Relaxed crystal structures

AuCrTe4 (P2/m), relaxed in r2SCAN+rVV10:
{"group": "P2/m", "cell": {"a": 5.534, "b": 4.027, "c": 7.456, "beta": 91.05}, "sites": [["Au", "1a", 0, 0, 0], ["Cr", "1f", 0, 0.5, 0.5], ["Te", "2m", 0.2974, 0, 0.3801], ["Te", "2n", 0.2231, 0.5, 0.8299]]}

K2Cr3Te6 (C2/m), relaxed in r2SCAN+rVV10:
{"group": "C2/m", "cell": {"a": 6.842, "b": 11.797, "c": 8.612, "beta": 105.18}, "sites": [["K", "4g", 0, 0.1671, 0], ["Cr", "2c", 0, 0, 0.5], ["Cr", "4h", 0, 0.3324, 0.5], ["Te", "4i", 0.2748, 0, 0.3158], ["Te", "8j", 0.2292, 0.1653, 0.6839]]}

Cr2TiTe4 (C2/m), relaxed in r2SCAN+rVV10:
{"group": "C2/m", "cell": {"a": 14.369, "b": 3.937, "c": 7.02, "beta": 118.48}, "sites": [["Cr", "4i", 0.2594, 0, 0.2761], ["Ti", "2a", 0, 0, 0], ["Te", "4i", 0.1235, 0, 0.45], ["Te", "4i", 0.3667, 0, 0.0315]]}

TlCr2Te4 (R-3m), relaxed in r2SCAN+rVV10:
{"group": "R-3m", "cell": {"a": 4.007, "c": 40.989}, "sites": [["Tl", "3a", 0, 0, 0], ["Cr", "6c", 0, 0, 0.4289], ["Te", "6c", 0, 0, 0.1312], ["Te", "6c", 0, 0, 0.2738]]}

TlCr2Te4 (C2/m), relaxed in r2SCAN+rVV10:
{"group": "C2/m", "cell": {"a": 17.21, "b": 3.934, "c": 6.693, "beta": 111}, "sites": [["Tl", "2a", 0, 0, 0], ["Cr", "4i", 0.2523, 0, 0.2635], ["Te", "4i", 0.1502, 0, 0.4931], ["Te", "4i", 0.3414, 0, -0.0021]]}

ZnCr2Te4 (Fd-3m), relaxed in r2SCAN+rVV10:
{"group": "Fd-3m", "origin": 2, "cell": {"a": 11.343}, "sites": [["Zn", "8a", 0.125, 0.125, 0.125], ["Cr", "16d", 0.5, 0.5, 0.5], ["Te", "32e", 0.2592, 0.2592, 0.2592]]}
